Relaxed structures: Fm-3m Ag(100) on I4mm BaSrTi2O6(110) [perovskite (100)]

4 cells of Ag(100) on 1 of BaSrTi2O6(110), with [01-1] along [1-11]; the film is strained by −2.9% and −3.4% in the plane and +4.2% along its normal. The learned potential PET-MAD placed the film on the substrate, for up to three pairs of terminations. DFT then relaxed up to 6 Å on each side of the interface, with the rest of the substrate held and the rest of the film rigid, and the same atoms of each slab alone.

The interface (Ag24Ba5O30Sr5Ti10), relaxed in r2SCAN+rVV10:
74
Lattice="5.5915 0 0 -0.0288 5.5914 0 0 0 44.8" pbc="T T F"
O 2.719 0.034 7.077
Ba 2.768 2.816 7.066
O 5.54 2.867 7.077
Sr 0 0.008 7.351
Ti 2.793 0.007 8.974
O 4.146 1.434 8.985
O 1.347 1.451 9.002
Ti -0.013 2.805 8.973
O 1.335 4.23 9.018
O 4.117 4.235 8.999
Ba 5.572 0.024 11.031
O 2.752 0.059 11.004
Sr 2.778 2.807 11.027
O 5.513 2.838 11.004
O 1.331 1.457 12.96
O 4.134 1.45 12.955
Ti -0.013 2.795 12.96
O 1.324 4.246 12.965
O 4.112 4.253 12.96
Ti 2.768 5.59 12.96
O 2.739 0.049 14.932
Sr 5.584 0.007 14.932
Ba 2.758 2.819 14.932
O 5.528 2.852 14.932
O 1.331 1.457 16.904
O 4.134 1.45 16.909
Ti -0.013 2.795 16.904
O 1.324 4.246 16.899
O 4.112 4.253 16.904
Ti 2.768 5.59 16.904
Ba 5.568 0.024 18.876
O 2.747 0.056 18.876
Sr 2.774 2.803 18.876
O 5.521 2.845 18.876
O 4.132 1.466 20.847
Ti 5.57 2.784 20.803
Ti 2.759 5.579 20.803
O 1.329 1.472 20.852
O 1.325 4.26 20.86
O 4.108 4.265 20.854
O 2.741 0.066 22.833
Ba 2.748 2.818 22.837
O 5.526 2.877 22.834
Sr 5.54 5.589 22.869
Ti 5.553 2.754 24.688
Ti 2.746 5.556 24.687
O 1.306 1.481 24.771
O 4.15 1.484 24.784
O 1.321 4.301 24.779
O 4.12 4.312 24.771
Ag 1.357 1.419 27.184
Ag 4.143 1.422 27.185
Ag 1.335 4.217 27.18
Ag 4.14 4.216 27.183
Ag 2.757 0.027 29.256
Ag 5.553 0.029 29.282
Ag 2.742 2.825 29.28
Ag 5.539 2.823 29.256
Ag 1.353 1.427 31.402
Ag 4.148 1.428 31.399
Ag 1.338 4.223 31.4
Ag 4.133 4.223 31.402
Ag 2.758 0.03 33.529
Ag 5.554 0.03 33.529
Ag 2.744 2.826 33.529
Ag 5.54 2.826 33.529
Ag 1.347 1.421 35.659
Ag 4.142 1.421 35.659
Ag 1.332 4.217 35.659
Ag 4.128 4.217 35.659
Ag 2.751 0.025 37.761
Ag 5.547 0.025 37.761
Ag 2.736 2.821 37.761
Ag 5.532 2.821 37.761

The strained slab of Fm-3m Ag(100) alone (Ag24), relaxed in r2SCAN+rVV10:
24
Lattice="5.5915 0 0 -0.0288 5.5914 0 0 0 24" pbc="T T F"
Ag 1.351 1.431 6.705
Ag 4.147 1.431 6.705
Ag 1.337 4.226 6.705
Ag 4.133 4.226 6.705
Ag 2.757 0.032 8.807
Ag 5.553 0.032 8.807
Ag 2.743 2.828 8.807
Ag 5.538 2.828 8.807
Ag 1.353 1.43 10.937
Ag 4.149 1.43 10.937
Ag 1.339 4.226 10.937
Ag 4.135 4.226 10.937
Ag 2.76 0.034 13.063
Ag 5.556 0.034 13.063
Ag 2.746 2.829 13.063
Ag 5.541 2.829 13.063
Ag 1.349 1.425 15.193
Ag 4.144 1.425 15.193
Ag 1.334 4.221 15.193
Ag 4.13 4.221 15.193
Ag 2.753 0.028 17.295
Ag 5.549 0.028 17.295
Ag 2.738 2.824 17.295
Ag 5.534 2.824 17.295

The interface (Ag24Ba5O30Sr5Ti10), relaxed in r2SCAN+rVV10:
74
Lattice="5.5915 0 0 -0.0288 5.5914 0 0 0 44.8" pbc="T T F"
O 4.052 1.434 6.825
O 1.283 1.476 6.831
O 1.266 4.208 6.819
O 4.03 4.243 6.837
Ti 2.86 0.03 6.938
Ti 0.057 2.826 6.935
Ba 5.584 0.033 8.738
Sr 2.8 2.828 8.659
O 2.732 0.042 8.796
O 5.501 2.837 8.794
Ti 2.846 0.019 10.789
O 1.296 1.448 10.779
O 4.104 1.436 10.762
Ti 0.034 2.813 10.788
O 1.292 4.233 10.777
O 4.089 4.256 10.768
O 2.739 0.049 12.734
Sr 5.584 0.007 12.734
Ba 2.758 2.819 12.734
O 5.528 2.852 12.734
O 1.331 1.457 14.705
O 4.134 1.45 14.71
Ti -0.013 2.795 14.705
O 1.324 4.246 14.7
O 4.112 4.253 14.705
Ti 2.768 5.59 14.705
Ba 5.568 0.024 16.677
O 2.747 0.056 16.677
Sr 2.774 2.803 16.677
O 5.521 2.845 16.677
O 1.331 1.457 18.649
O 4.134 1.45 18.644
Ti -0.013 2.795 18.649
O 4.112 4.253 18.649
Ti 2.768 5.59 18.649
O 1.324 4.246 18.654
O 2.744 0.045 20.612
Sr 5.574 0.024 20.59
Ba 2.753 2.828 20.589
O 5.532 2.841 20.613
Ti 2.767 0.041 22.626
O 1.347 1.436 22.599
O 4.145 1.435 22.596
Ti 5.548 2.837 22.626
O 1.335 4.231 22.594
O 4.134 4.237 22.592
Sr 2.749 2.841 24.317
O 2.756 0.031 24.546
Ba 5.557 0.043 24.497
O 5.53 2.838 24.547
Ag 2.75 0.018 27.096
Ag 5.541 2.855 27.093
Ag 2.745 2.814 27.497
Ag 5.546 0.059 27.584
Ag 1.36 1.443 29.493
Ag 4.143 1.449 29.492
Ag 1.338 4.224 29.473
Ag 4.12 4.23 29.482
Ag 2.756 0.039 31.607
Ag 5.553 0.039 31.613
Ag 2.739 2.838 31.619
Ag 5.535 2.838 31.608
Ag 1.349 1.439 33.746
Ag 4.145 1.439 33.746
Ag 1.335 4.235 33.746
Ag 4.131 4.235 33.746
Ag 2.748 0.035 35.877
Ag 5.544 0.035 35.877
Ag 2.734 2.83 35.877
Ag 5.529 2.83 35.877
Ag 1.342 1.434 37.978
Ag 4.138 1.434 37.978
Ag 1.328 4.229 37.978
Ag 4.124 4.229 37.978
